Relaxed point defects in Al11O15N (P1)

Each is one defect in a periodic cell, named by the atoms that it adds and removes. Nearby atoms may have rearranged, and its site needn't be the most stable one. Unless it was free, the lattice is the bulk crystal's, which may come from another functional.

One interstitial Al atom (Al45N4O60, charge +3), loosely relaxed in r2SCAN:
109
Lattice="5.4005 -5.6626 -7.8687 5.4472 5.6216 -7.8683 11.1605 -0.0006 0.0033" pbc="T T T"
O 11.104 -0.096 -13.95
O 16.511 0.027 -13.949
O 19.182 -0.093 -13.782
O 13.771 0.041 -13.797
Al 11.028 -1.533 -12.942
Al 16.629 -1.517 -12.926
O 12.462 1.349 -11.957
O 15.113 1.354 -11.983
O 18.032 1.355 -11.993
O 9.563 -1.511 -11.888
O 15.134 -1.48 -11.898
Al 13.78 -0.081 -11.855
Al 8.293 -0.032 -11.926
O 12.482 -1.496 -11.846
O 18.054 -1.521 -11.835
O 9.519 1.371 -11.845
Al 10.969 1.354 -10.868
Al 16.604 1.35 -10.879
O 8.241 -2.803 -9.989
O 13.81 -2.791 -10.01
N 8.226 -0.169 -10.026
N 13.821 -0.159 -10.005
O 8.245 2.839 -10.012
O 13.832 2.814 -10.015
O 11.03 -2.787 -9.865
O 16.613 -2.758 -9.871
Al 6.873 -1.436 -9.944
Al 9.584 -1.43 -9.944
Al 12.462 -1.432 -9.934
Al 15.188 -1.435 -9.928
O 11.034 -0.183 -9.873
O 16.608 -0.164 -9.889
O 11.05 2.895 -9.872
O 16.619 2.874 -9.891
Al 8.236 -4.327 -9.014
Al 13.878 -4.334 -9.031
Al 8.271 1.311 -9.002
Al 13.857 1.306 -8.957
O 15.367 -4.277 -8.08
O 9.788 1.368 -8.101
O 15.381 1.369 -8.092
O 6.775 4.16 -8.057
Al 11.067 -2.867 -7.972
O 6.758 -1.492 -8.046
O 9.734 -1.502 -7.99
O 12.338 -1.5 -8.037
O 15.313 -1.469 -7.992
O 9.762 4.189 -7.994
O 12.358 4.169 -8.041
O 15.336 4.163 -7.999
O 6.785 -4.286 -7.901
O 9.758 -4.283 -7.913
O 12.359 -4.29 -7.935
Al 16.563 -2.899 -7.889
Al 10.968 -0.009 -7.875
Al 16.566 -0.011 -7.869
O 6.792 1.356 -7.935
O 12.358 1.355 -7.925
Al 10.988 2.719 -7.872
Al 16.583 2.722 -7.868
Al 8.214 -1.444 -6.958
Al 13.844 4.15 -6.951
Al 8.236 4.172 -6.975
Al 13.82 -1.423 -6.944
O 11.074 -3.001 -6.085
O 5.655 -2.878 -6.084
O 11.223 -0.065 -6.086
O 5.647 -0.029 -6.08
O 5.65 2.723 -6.083
O 11.227 2.754 -6.087
Al 6.777 -4.292 -5.97
Al 9.699 -4.291 -6.008
Al 12.62 -4.289 -6.04
O 13.745 -2.868 -5.951
Al 6.939 1.352 -6.009
Al 12.517 1.35 -5.994
O 8.331 -2.994 -5.944
O 8.222 -0.062 -5.897
O 13.798 -0.03 -5.898
O 13.808 2.731 -5.95
O 8.229 2.772 -5.948
Al 11.202 -1.47 -5.061
Al 5.595 -1.448 -5.077
Al 2.883 2.737 -4.154
Al 8.482 2.735 -4.15
Al 2.848 -2.887 -4.131
Al 2.882 0.013 -4.068
Al 8.48 0.014 -4.07
O 7.076 1.389 -4.096
O 12.641 1.383 -4.082
Al 8.341 -2.858 -4.039
O 4.135 -1.483 -4.021
O 7.034 -1.526 -3.976
O 9.71 -1.522 -4.029
O 12.622 -1.516 -3.967
O 4.113 1.395 -3.955
O 9.705 1.394 -3.952
Al 5.602 1.377 -3.07
Al 11.182 1.377 -3.024
N 8.389 -0.167 -2.165
Al 1.451 -1.416 -2.082
Al 4.16 -1.424 -2.08
Al 7.029 -1.42 -2.081
Al 9.765 -1.414 -2.066
N 2.816 -0.147 -2.146
O 5.609 -0.123 -2.002
O 11.195 -0.149 -2.009
Al 5.656 -0.053 -0.109
Al 11.147 -0.013 -0.025

O in place of one Al atom (Al43N4O61, charge +1), loosely relaxed in r2SCAN:
108
Lattice="5.4005 -5.6626 -7.8687 5.4472 5.6216 -7.8683 11.1605 -0.0006 0.0033" pbc="T T T"
O 11.097 -0.048 -13.947
O 13.661 -0.044 -13.913
O 16.639 -0.044 -13.933
O 19.226 -0.086 -13.774
Al 11.077 -1.474 -12.938
Al 16.678 -1.48 -12.934
Al 13.926 -0.024 -12.192
O 9.61 -1.51 -11.877
Al 8.33 -0.026 -11.941
O 12.536 1.299 -11.939
O 18.066 1.346 -11.944
O 18.08 -1.53 -11.81
O 12.58 -1.407 -11.773
O 15.141 -1.432 -11.822
O 9.563 1.362 -11.812
O 15.076 1.29 -11.744
Al 11.044 1.364 -10.874
Al 16.609 1.354 -10.869
O 13.861 2.97 -10.114
O 8.261 -2.805 -9.993
O 13.838 -2.686 -9.97
N 8.251 -0.172 -10.024
O 8.262 2.833 -10.01
O 11.029 -2.787 -9.881
O 16.672 -2.798 -9.876
Al 15.334 -1.566 -9.933
Al 6.929 -1.458 -9.938
Al 12.355 -1.549 -9.925
Al 9.601 -1.439 -9.928
O 11.101 -0.183 -9.883
O 16.599 -0.193 -9.872
O 11.063 2.882 -9.882
O 16.642 2.863 -9.867
N 13.929 0.055 -9.78
O 13.954 1.021 -9.114
Al 8.283 -4.345 -9
Al 13.855 -4.323 -8.967
Al 8.288 1.315 -9.01
O 9.794 -4.283 -8.091
O 15.378 -4.264 -8.095
O 12.38 -1.466 -8.078
O 9.757 1.37 -8.081
O 6.773 4.147 -8.064
O 6.772 -1.494 -8.043
O 9.749 -1.478 -7.986
O 15.317 -1.478 -8.027
O 15.491 1.312 -7.964
O 9.767 4.155 -8.007
O 12.353 4.168 -8.04
O 15.342 4.172 -7.99
O 6.78 -4.277 -7.938
O 12.362 -4.272 -7.927
Al 5.429 -2.927 -7.856
O 6.832 1.356 -7.915
Al 11.013 2.711 -7.851
Al 16.592 2.74 -7.868
Al 11.024 5.604 -7.876
Al 10.971 -2.928 -7.838
Al 5.474 -0.049 -7.845
Al 10.966 0.016 -7.812
O 12.215 1.338 -7.821
Al 13.826 4.144 -6.958
Al 8.25 4.156 -7.014
Al 8.241 -1.451 -6.908
Al 13.815 -1.448 -6.92
O 5.637 -2.901 -6.072
O 11.223 -2.921 -6.065
O 5.688 -0.044 -6.057
O 5.688 2.756 -6.063
Al 6.913 -4.265 -6.025
Al 12.518 -4.301 -5.995
O 11.213 -0.067 -6.025
Al 12.531 1.345 -6.015
Al 6.962 1.365 -5.995
O 11.2 2.757 -6.031
O 8.221 -2.903 -5.915
O 13.804 -2.908 -5.946
O 13.811 -0.053 -5.881
O 8.244 -0.017 -5.89
O 13.812 2.737 -5.93
O 8.24 2.79 -5.923
Al 5.629 -1.475 -5.058
Al 11.231 -1.498 -5.053
Al 2.907 2.73 -4.151
Al 2.879 -2.905 -4.138
Al 8.439 -2.872 -4.093
Al 2.888 -0.01 -4.06
Al 8.483 0.003 -4.062
O 7.08 1.436 -4.064
O 12.664 1.372 -4.078
Al 8.494 2.747 -4.149
O 4.154 -1.494 -4.017
O 7.052 -1.472 -3.976
O 9.751 -1.473 -4.033
O 12.653 -1.529 -3.953
O 4.124 1.379 -3.952
O 9.703 1.429 -3.91
Al 5.593 1.34 -3.031
Al 11.211 1.335 -3.037
N 8.399 -0.114 -2.155
Al 1.463 -1.432 -2.082
Al 4.192 -1.43 -2.071
Al 7.043 -1.426 -2.066
Al 9.761 -1.42 -2.066
N 2.822 -0.165 -2.146
O 5.623 -0.154 -2.007
O 11.205 -0.161 -2.008
Al 11.152 -0.01 -0.012

O in place of one Al atom (Al43N4O61, charge -1, atomic moments summing to 1.6 μB), loosely relaxed in r2SCAN:
108
Lattice="5.4005 -5.6626 -7.8687 5.4472 5.6216 -7.8683 11.1605 -0.0006 0.0033" pbc="T T T"
O 11.085 -0.046 -13.941
O 16.649 -0.041 -13.935
O 13.653 -0.056 -13.831
O 19.225 -0.079 -13.765
Al 11.068 -1.481 -12.938
Al 16.66 -1.471 -12.925
Al 13.916 -0.021 -12.057
O 9.594 -1.507 -11.878
O 15.154 -1.481 -11.863
Al 8.319 -0.02 -11.927
O 12.507 1.321 -11.94
O 18.059 1.358 -11.93
O 12.522 -1.491 -11.816
O 18.075 -1.525 -11.808
O 15.111 1.332 -11.805
O 9.558 1.372 -11.799
Al 11.048 1.369 -10.851
Al 16.567 1.365 -10.834
N 13.853 -0.238 -10.051
O 13.855 2.996 -10.144
O 8.252 -2.801 -9.988
O 13.83 -2.762 -9.989
N 8.248 -0.171 -10.02
O 8.262 2.847 -10.006
O 11.033 -2.777 -9.875
O 16.65 -2.786 -9.87
Al 12.398 -1.514 -9.934
Al 15.278 -1.526 -9.933
Al 6.907 -1.436 -9.929
Al 9.606 -1.426 -9.923
O 11.071 -0.185 -9.883
O 16.615 -0.201 -9.884
O 11.054 2.899 -9.875
O 16.653 2.9 -9.874
O 13.819 0.808 -9.34
Al 8.282 -4.337 -8.99
Al 13.858 -4.316 -8.974
Al 8.285 1.318 -9.012
O 9.797 -4.274 -8.085
O 15.378 -4.26 -8.081
O 12.354 -1.489 -8.06
O 9.752 1.376 -8.09
O 6.765 -1.493 -8.04
O 9.74 -1.474 -7.981
O 15.312 -1.485 -8.009
O 15.511 1.35 -7.987
O 6.777 4.163 -8.048
O 9.76 4.167 -7.99
O 12.352 4.178 -8.035
O 15.343 4.19 -7.98
O 6.786 -4.276 -7.923
O 12.365 -4.273 -7.918
Al 5.422 -2.908 -7.853
O 6.866 1.359 -7.912
Al 16.566 2.715 -7.857
Al 11.034 5.61 -7.875
Al 10.989 -2.91 -7.844
Al 5.413 0.002 -7.845
Al 10.981 0.03 -7.816
O 12.193 1.352 -7.797
Al 11.016 2.706 -7.837
Al 13.826 4.143 -6.957
Al 8.247 4.167 -6.973
Al 8.229 -1.445 -6.91
Al 13.806 -1.423 -6.934
O 5.63 -2.905 -6.067
O 11.22 -2.918 -6.065
O 5.691 -0.051 -6.056
O 5.698 2.761 -6.059
Al 6.918 -4.272 -5.993
Al 12.507 -4.292 -5.985
O 11.216 -0.073 -6.021
Al 6.964 1.36 -6.009
Al 12.53 1.355 -6.029
O 11.204 2.772 -6.021
O 8.211 -2.892 -5.911
O 13.795 -2.887 -5.939
O 8.25 -0.018 -5.892
O 13.809 -0.044 -5.869
O 13.813 2.749 -5.913
O 8.254 2.763 -5.935
Al 5.627 -1.473 -5.061
Al 11.228 -1.497 -5.049
Al 8.485 2.743 -4.151
Al 2.871 -2.894 -4.129
Al 8.453 -2.874 -4.078
Al 2.881 0 -4.054
Al 8.475 0.004 -4.055
O 7.075 1.415 -4.08
O 12.656 1.38 -4.069
Al 2.895 2.739 -4.136
O 4.15 -1.483 -4.012
O 7.038 -1.449 -3.982
O 9.755 -1.449 -4.042
O 12.654 -1.512 -3.946
O 4.122 1.389 -3.937
O 9.704 1.417 -3.936
Al 5.606 1.353 -3.028
Al 11.19 1.351 -3.033
Al 1.455 -1.422 -2.067
Al 4.195 -1.422 -2.06
Al 7.07 -1.428 -2.069
Al 9.732 -1.423 -2.063
N 2.822 -0.157 -2.14
N 8.395 -0.093 -2.149
O 5.622 -0.145 -2.001
O 11.202 -0.146 -2
Al 11.149 -0.005 -0.005

O in place of one Al atom (Al43N4O61, charge -3), loosely relaxed in r2SCAN:
108
Lattice="5.4005 -5.6626 -7.8687 5.4472 5.6216 -7.8683 11.1605 -0.0006 0.0033" pbc="T T T"
O 16.663 -0.031 -13.959
O 11.114 -0.043 -13.934
O 13.68 -0.055 -13.783
O 19.271 -0.091 -13.821
Al 11.046 -1.49 -12.943
Al 16.663 -1.432 -12.924
O 18.283 1.393 -12.073
Al 8.319 0.045 -11.952
Al 13.959 -0.023 -11.99
O 12.505 1.356 -11.952
O 12.454 -1.641 -11.873
O 15.172 -1.558 -11.934
O 9.576 -1.501 -11.894
O 18.064 -1.514 -11.817
O 9.647 1.39 -11.803
O 15.059 1.363 -11.654
Al 11.099 1.35 -10.827
N 13.785 -0.458 -10.219
O 13.984 2.963 -10.076
O 13.814 -2.908 -10.027
O 8.233 -2.794 -10.006
Al 12.397 -1.555 -9.986
Al 17.996 -1.344 -9.953
N 8.244 -0.167 -10.042
O 8.286 2.87 -10.013
O 11.009 -2.8 -9.889
O 16.637 -2.784 -9.879
Al 15.217 -1.545 -9.948
Al 9.581 -1.424 -9.939
O 11.044 -0.208 -9.891
O 11.091 2.901 -9.87
O 16.506 -0.212 -9.761
Al 15.261 1.494 -9.82
O 16.596 2.999 -9.779
O 13.913 0.517 -9.199
Al 8.268 1.328 -9.065
Al 8.285 -4.328 -9.016
Al 13.866 -4.346 -8.961
O 9.798 -4.283 -8.102
O 15.395 -4.256 -8.077
O 12.316 -1.51 -8.093
O 9.742 1.37 -8.123
O 6.782 -1.497 -8.045
O 9.731 -1.486 -8.001
O 15.323 -1.505 -7.987
O 15.619 1.498 -8.023
O 6.841 4.209 -8.034
O 9.778 4.176 -7.993
O 12.378 4.172 -8.045
Al 5.42 -5.627 -7.863
O 6.808 -4.269 -7.919
O 12.366 -4.286 -7.934
Al 5.427 -2.888 -7.861
Al 10.998 -2.911 -7.862
Al 11.002 0.021 -7.857
Al 16.57 0.01 -7.871
O 6.905 1.375 -7.907
Al 5.55 2.823 -7.854
O 15.382 4.253 -7.946
O 12.162 1.38 -7.782
Al 10.996 2.704 -7.826
Al 13.792 -1.331 -7.025
Al 13.853 4.14 -6.964
Al 8.241 -1.458 -6.938
Al 8.293 4.178 -6.935
O 5.665 -2.901 -6.075
O 11.206 -2.937 -6.087
O 5.684 -0.048 -6.079
O 5.723 2.761 -6.068
Al 6.941 -4.275 -5.975
Al 12.534 -4.275 -5.97
O 13.817 -2.796 -6.03
O 11.227 -0.111 -6.041
Al 6.986 1.347 -6.027
Al 12.515 1.369 -6.036
O 8.281 2.73 -5.96
O 11.21 2.797 -6.02
O 8.242 -2.897 -5.927
O 8.246 -0.05 -5.9
O 13.821 0.007 -5.897
O 13.819 2.751 -5.919
Al 5.653 -1.477 -5.071
Al 11.245 -1.544 -5.051
Al 2.901 -2.911 -4.21
Al 8.483 2.723 -4.16
Al 8.488 -2.88 -4.105
Al 2.878 0.002 -4.079
Al 8.485 -0.013 -4.064
O 7.074 1.345 -4.108
O 12.653 1.391 -4.084
Al 2.875 2.763 -4.132
O 4.176 -1.47 -4.032
O 7.075 -1.495 -3.963
O 12.675 -1.482 -3.966
O 9.764 -1.442 -4.042
O 4.119 1.399 -3.952
O 9.711 1.376 -3.971
Al 11.19 1.385 -3.056
Al 5.608 1.348 -3.048
N 2.833 -0.152 -2.162
Al 1.462 -1.442 -2.1
Al 4.204 -1.423 -2.079
Al 9.802 -1.332 -2.057
N 8.408 -0.12 -2.148
Al 7.106 -1.462 -2.049
O 5.643 -0.154 -2.017
O 11.236 -0.089 -2.002
Al 5.611 -0.004 -0.015

O in place of one Al atom (Al43N4O61, charge -5), loosely relaxed in r2SCAN:
108
Lattice="5.4005 -5.6626 -7.8687 5.4472 5.6216 -7.8683 11.1605 -0.0006 0.0033" pbc="T T T"
O 16.665 -0.078 -13.987
O 11.059 -0.024 -14.012
Al 18 1.244 -13.877
O 13.631 -0.167 -13.802
O 19.263 -0.235 -13.829
Al 10.988 -1.554 -13.097
Al 16.613 -1.447 -12.916
O 18.296 1.319 -12.113
Al 13.897 -0.068 -11.963
Al 8.332 -0.032 -11.98
O 12.467 1.333 -12.016
O 9.568 -1.553 -11.869
O 12.456 -1.555 -11.86
O 15.147 -1.553 -11.906
O 18.049 -1.578 -11.834
O 9.655 1.324 -11.843
O 15.048 1.332 -11.78
Al 11.102 1.305 -10.875
O 8.311 -2.922 -10.072
N 8.259 -0.221 -10.075
N 13.852 -0.176 -10.061
O 8.302 2.836 -10.119
O 13.927 2.856 -10.135
O 13.804 -2.851 -10.049
Al 9.589 -1.506 -9.984
Al 12.513 -1.416 -9.997
O 16.479 -0.17 -9.97
Al 12.553 4.109 -9.952
O 11.046 -2.844 -9.927
O 16.636 -2.76 -9.919
Al 15.192 -1.434 -9.888
Al 17.895 -1.218 -9.901
O 11.043 -0.239 -9.904
Al 15.184 1.197 -9.889
O 11.09 2.854 -9.918
O 16.597 2.944 -9.842
Al 8.268 1.302 -9.137
Al 8.286 -4.394 -9.018
Al 13.882 -4.373 -9.036
O 15.417 -4.258 -8.176
O 9.761 1.308 -8.194
O 6.823 4.273 -8.186
O 15.314 4.362 -8.192
O 9.816 -4.351 -8.13
O 6.883 -1.655 -8.127
O 15.226 -1.642 -8.059
O 12.318 -1.542 -8.101
O 15.38 1.527 -8.065
O 12.401 4.076 -8.064
O 12.394 -4.353 -7.969
O 6.809 -4.311 -7.965
O 9.76 -1.551 -8.042
O 6.989 1.527 -7.994
O 9.753 4.105 -8.041
Al 11.03 -2.988 -7.94
Al 16.596 -2.826 -7.921
Al 10.989 -0.051 -7.929
Al 11.001 2.666 -7.871
Al 5.568 2.793 -7.935
Al 11.048 5.526 -7.898
O 12.18 1.282 -7.799
Al 13.819 -1.49 -7.072
Al 8.234 -1.573 -7.026
Al 14.055 3.958 -6.937
Al 8.114 3.955 -6.848
Al 15.201 1.325 -6.285
O 4.454 3.151 -6.274
Al 7.218 1.337 -6.192
O 6.583 3.041 -6.225
O 11.237 -3.001 -6.15
O 5.681 -2.83 -6.127
O 11.202 -0.202 -6.064
Al 6.924 -4.332 -6.038
O 8.25 -2.976 -5.977
O 13.823 -2.89 -6.038
O 8.21 -0.171 -5.963
O 13.937 -0.036 -5.982
Al 12.231 1.306 -5.984
O 11.185 2.791 -6.049
O 5.561 0.262 -5.947
O 8.713 2.529 -5.928
O 13.603 2.457 -5.896
Al 5.651 -1.363 -5.173
Al 11.205 -1.652 -5.073
Al 2.926 -2.992 -4.233
Al 8.456 -2.95 -4.158
O 4.1 1.365 -4.151
O 4.165 -1.493 -4.108
O 9.73 -1.5 -4.095
Al 2.816 -0.091 -4.074
Al 8.46 -0.045 -4.099
O 12.589 1.271 -4.086
O 7.113 1.367 -4.149
Al 8.521 2.704 -4.149
Al 13.927 2.73 -4.069
O 7.054 -1.508 -4.033
O 12.677 -1.522 -4.047
O 9.72 1.318 -3.936
Al 5.628 1.328 -3.118
Al 11.164 1.384 -3.001
N 2.852 -0.183 -2.225
N 8.376 -0.161 -2.226
Al 4.202 -1.462 -2.101
Al 12.6 -1.476 -2.145
Al 9.781 -1.416 -2.128
O 5.63 -0.189 -2.078
O 11.239 -0.133 -2.107
Al 11.17 0.019 -0.09

O in place of one Al atom (Al43N4O61, charge -2, atomic moments summing to 0.8 μB), loosely relaxed in r2SCAN:
108
Lattice="5.4005 -5.6626 -7.8687 5.4472 5.6216 -7.8683 11.1605 -0.0006 0.0033" pbc="T T T"
O 16.654 -0.042 -13.958
O 11.115 -0.04 -13.935
O 13.683 -0.052 -13.811
O 19.262 -0.1 -13.814
Al 11.055 -1.478 -12.932
Al 16.668 -1.444 -12.927
O 18.265 1.378 -12.057
Al 13.964 -0.02 -12.04
O 9.582 -1.506 -11.887
O 15.165 -1.528 -11.896
Al 8.315 0.038 -11.95
O 12.512 1.34 -11.947
O 12.489 -1.575 -11.846
O 18.065 -1.526 -11.816
O 9.637 1.38 -11.806
O 15.063 1.355 -11.678
Al 11.082 1.349 -10.838
N 13.731 -0.376 -10.183
O 13.995 2.949 -10.079
O 8.231 -2.794 -10.002
O 13.824 -2.844 -10.006
Al 12.37 -1.576 -9.955
Al 15.239 -1.565 -9.953
Al 18.004 -1.356 -9.958
N 8.239 -0.169 -10.035
O 8.284 2.864 -10.01
O 11.01 -2.807 -9.887
O 16.64 -2.784 -9.879
Al 9.575 -1.429 -9.936
O 11.048 -0.211 -9.887
Al 15.407 1.537 -9.899
O 11.094 2.892 -9.874
O 16.484 -0.206 -9.788
O 16.606 2.996 -9.793
O 13.939 0.562 -9.277
Al 8.27 1.327 -9.058
Al 8.284 -4.328 -9.012
Al 13.862 -4.338 -8.955
O 9.796 -4.287 -8.098
O 15.391 -4.252 -8.08
O 12.328 -1.508 -8.081
O 9.745 1.369 -8.116
O 15.615 1.465 -8.073
O 6.764 -1.481 -8.046
O 9.731 -1.487 -7.995
O 15.296 -1.489 -8.005
O 6.83 4.201 -8.037
O 9.783 4.168 -8.001
O 12.379 4.162 -8.049
O 15.38 4.242 -7.952
Al 5.417 -5.629 -7.863
O 6.801 -4.264 -7.92
O 12.363 -4.284 -7.931
Al 5.421 -2.89 -7.86
Al 5.436 0.001 -7.867
O 6.897 1.376 -7.901
Al 10.986 -2.92 -7.845
Al 10.987 0.018 -7.845
O 12.185 1.36 -7.813
Al 11.007 2.698 -7.838
Al 5.533 2.818 -7.839
Al 13.788 -1.386 -6.978
Al 13.85 4.137 -6.963
Al 8.293 4.177 -6.957
Al 8.235 -1.45 -6.935
O 5.66 -2.895 -6.076
O 11.211 -2.933 -6.077
O 5.681 -0.042 -6.071
O 5.715 2.763 -6.055
Al 6.936 -4.27 -5.984
Al 12.525 -4.289 -5.956
O 13.824 -2.837 -6.009
O 11.228 -0.102 -6.038
Al 6.982 1.353 -6.016
Al 12.524 1.357 -6.045
O 8.273 2.748 -5.952
O 11.213 2.785 -6.027
O 8.235 -2.893 -5.928
O 8.243 -0.041 -5.895
O 13.823 -0.012 -5.9
O 13.824 2.738 -5.929
Al 5.647 -1.475 -5.064
Al 11.242 -1.536 -5.046
Al 2.889 -2.924 -4.186
Al 8.481 2.73 -4.163
Al 8.481 -2.871 -4.112
Al 2.879 -0.006 -4.075
Al 8.486 -0.003 -4.062
O 7.076 1.372 -4.095
O 12.657 1.384 -4.091
Al 2.881 2.755 -4.14
O 4.172 -1.477 -4.029
O 7.076 -1.496 -3.962
O 12.674 -1.486 -3.964
O 9.76 -1.435 -4.039
O 4.118 1.392 -3.954
O 9.708 1.397 -3.955
Al 11.201 1.379 -3.057
Al 5.598 1.338 -3.044
N 2.833 -0.152 -2.156
Al 7.104 -1.462 -2.051
Al 1.468 -1.437 -2.097
Al 4.203 -1.426 -2.08
Al 9.798 -1.321 -2.056
N 8.403 -0.111 -2.148
O 5.642 -0.161 -2.017
O 11.235 -0.092 -2.001
Al 5.608 -0.01 -0.017

O in place of one Al atom (Al43N4O61, charge -4, atomic moments summing to 0.9 μB), loosely relaxed in r2SCAN:
108
Lattice="5.4005 -5.6626 -7.8687 5.4472 5.6216 -7.8683 11.1605 -0.0006 0.0033" pbc="T T T"
O 16.664 -0.083 -13.99
O 11.062 -0.049 -14.001
Al 17.987 1.258 -13.877
O 19.277 -0.226 -13.839
O 13.634 -0.146 -13.804
Al 11.04 -1.533 -13.033
Al 16.613 -1.443 -12.907
O 18.292 1.317 -12.116
Al 13.889 -0.068 -11.959
Al 8.329 -0.032 -11.979
O 12.461 1.33 -12.013
O 9.578 -1.56 -11.895
O 15.137 -1.558 -11.908
O 18.058 -1.577 -11.843
O 12.464 -1.533 -11.812
O 9.646 1.328 -11.843
O 15.039 1.33 -11.79
Al 11.093 1.311 -10.872
O 8.312 -2.914 -10.077
N 8.254 -0.215 -10.069
N 13.853 -0.185 -10.06
O 8.286 2.839 -10.105
O 13.92 2.858 -10.146
O 13.796 -2.851 -10.039
Al 9.588 -1.496 -9.98
Al 12.506 -1.401 -9.962
O 16.482 -0.178 -9.982
O 11.039 -2.837 -9.926
O 16.634 -2.775 -9.922
Al 15.197 -1.44 -9.88
Al 17.897 -1.231 -9.903
O 11.032 -0.226 -9.894
Al 15.161 1.175 -9.918
O 11.075 2.86 -9.909
O 16.585 2.945 -9.879
Al 8.249 1.304 -9.122
Al 8.278 -4.382 -9.018
Al 13.875 -4.37 -9.028
O 15.407 -4.277 -8.162
O 9.743 1.323 -8.165
O 6.782 4.224 -8.163
O 15.31 4.305 -8.167
O 9.809 -4.339 -8.131
O 6.88 -1.667 -8.125
O 15.224 -1.652 -8.051
O 12.315 -1.536 -8.091
O 15.347 1.493 -8.11
O 12.389 4.088 -8.072
O 6.801 -4.33 -7.961
O 12.383 -4.346 -7.969
O 9.753 -1.545 -8.04
O 6.954 1.549 -7.965
Al 16.667 2.749 -8.038
O 9.741 4.117 -8.035
Al 11.022 -2.975 -7.932
Al 16.592 -2.842 -7.921
Al 10.979 -0.045 -7.916
Al 11 2.671 -7.882
Al 11.043 5.546 -7.901
O 12.179 1.295 -7.809
Al 13.814 -1.489 -7.067
Al 8.233 -1.58 -7.026
Al 13.977 4.004 -6.99
Al 8.157 4.039 -6.913
Al 15.244 1.275 -6.33
O 4.728 2.995 -6.288
Al 7.155 1.255 -6.187
O 11.226 -2.993 -6.145
O 5.668 -2.858 -6.126
O 11.218 -0.174 -6.061
O 6.764 3.044 -6.067
Al 6.915 -4.328 -6.034
O 8.241 -2.977 -5.979
O 13.817 -2.886 -6.033
O 8.225 -0.166 -5.967
O 13.936 -0.009 -5.991
O 5.561 0.214 -5.951
Al 12.295 1.319 -6.005
O 11.183 2.776 -6.043
O 13.708 2.526 -5.94
O 8.7 2.585 -5.938
Al 5.643 -1.406 -5.163
Al 11.206 -1.633 -5.08
Al 2.914 -2.987 -4.229
Al 8.453 -2.947 -4.168
O 4.106 1.354 -4.155
O 7.107 1.36 -4.152
O 4.158 -1.489 -4.101
O 9.726 -1.493 -4.099
Al 2.815 -0.084 -4.068
Al 8.462 -0.047 -4.098
O 12.612 1.302 -4.112
Al 8.498 2.713 -4.107
Al 13.947 2.743 -4.074
O 7.048 -1.504 -4.031
O 12.675 -1.507 -4.047
O 9.709 1.331 -3.958
Al 5.619 1.329 -3.105
Al 11.165 1.384 -3.025
N 2.836 -0.181 -2.213
N 8.373 -0.158 -2.22
Al 4.192 -1.458 -2.106
Al 7.096 -1.51 -2.096
Al 12.591 -1.47 -2.15
Al 9.769 -1.412 -2.139
O 5.622 -0.188 -2.072
O 11.227 -0.132 -2.103
Al 11.159 0.006 -0.074

N in place of one Al atom (Al43N5O60, charge +2), loosely relaxed in r2SCAN:
108
Lattice="5.4005 -5.6626 -7.8687 5.4472 5.6216 -7.8683 11.1605 -0.0006 0.0033" pbc="T T T"
O 11.099 -0.054 -13.951
O 13.667 -0.04 -13.893
O 16.644 -0.043 -13.931
O 19.234 -0.08 -13.771
Al 11.066 -1.477 -12.937
Al 16.668 -1.48 -12.938
Al 13.924 -0.009 -12.165
O 9.602 -1.506 -11.874
Al 8.334 -0.021 -11.939
O 12.538 1.307 -11.93
O 18.079 1.348 -11.946
O 18.069 -1.528 -11.814
O 12.567 -1.41 -11.772
O 15.134 -1.426 -11.815
O 15.097 1.306 -11.76
O 9.565 1.364 -11.801
Al 11.046 1.364 -10.866
Al 16.625 1.355 -10.9
O 8.26 -2.809 -9.999
O 13.829 -2.688 -9.963
Al 6.932 -1.476 -9.952
N 8.237 -0.173 -10.014
O 8.248 2.838 -9.996
O 13.871 2.909 -10.031
O 11.028 -2.778 -9.877
O 16.661 -2.788 -9.876
Al 15.309 -1.56 -9.929
Al 12.358 -1.527 -9.917
Al 9.599 -1.438 -9.921
O 11.092 -0.176 -9.872
O 11.058 2.885 -9.873
O 16.585 -0.17 -9.832
O 16.626 2.843 -9.829
N 13.927 0.086 -9.715
N 14.178 1.039 -9.053
Al 8.282 -4.345 -9.001
Al 13.842 -4.328 -8.97
Al 8.278 1.317 -9.009
O 15.074 1.305 -8.199
O 9.791 -4.279 -8.093
O 15.368 -4.265 -8.103
O 12.373 -1.469 -8.069
O 9.753 1.371 -8.076
O 6.797 4.168 -8.063
O 6.787 -1.511 -8.046
O 9.75 -1.475 -7.983
O 15.326 -1.468 -8.014
O 9.77 4.155 -8.003
O 12.353 4.172 -8.036
O 15.35 4.165 -7.988
Al 16.553 -5.649 -7.879
O 6.777 -4.279 -7.938
O 12.359 -4.275 -7.927
Al 5.426 -2.941 -7.856
Al 5.528 -0.14 -7.87
O 6.686 1.353 -7.949
Al 11.02 2.711 -7.852
Al 5.509 2.844 -7.886
Al 11.02 5.61 -7.87
Al 10.972 -2.925 -7.839
Al 10.986 0.016 -7.832
O 12.27 1.348 -7.844
Al 8.273 4.172 -6.998
Al 8.26 -1.464 -6.908
Al 13.799 -1.457 -6.913
Al 13.818 4.158 -6.947
O 5.641 -2.9 -6.075
O 11.228 -2.918 -6.066
O 5.614 -0.032 -6.092
O 5.622 2.746 -6.096
Al 6.92 -4.266 -6.019
Al 12.521 -4.3 -5.997
O 11.208 -0.06 -6.034
Al 12.518 1.349 -6.01
Al 6.904 1.362 -5.974
O 11.195 2.752 -6.034
O 8.225 -2.906 -5.914
O 13.811 -2.911 -5.945
O 8.186 -0.021 -5.899
O 13.813 -0.045 -5.89
O 13.818 2.733 -5.94
O 8.187 2.782 -5.932
Al 5.626 -1.475 -5.061
Al 11.223 -1.496 -5.058
Al 2.907 2.732 -4.153
Al 2.885 -2.905 -4.141
Al 8.445 -2.895 -4.096
Al 2.896 0 -4.062
Al 8.463 -0.006 -4.065
O 7.054 1.428 -4.065
O 12.656 1.373 -4.083
Al 8.472 2.753 -4.148
O 4.153 -1.493 -4.019
O 7.057 -1.496 -3.962
O 9.739 -1.487 -4.017
O 12.643 -1.532 -3.951
O 4.129 1.387 -3.965
O 9.678 1.423 -3.908
Al 5.576 1.347 -3.01
Al 11.199 1.341 -3.044
N 2.824 -0.156 -2.154
N 8.397 -0.139 -2.155
Al 1.476 -1.41 -2.092
Al 4.187 -1.422 -2.069
Al 7.024 -1.435 -2.051
Al 9.767 -1.413 -2.066
O 5.621 -0.156 -2.003
O 11.202 -0.164 -2.01
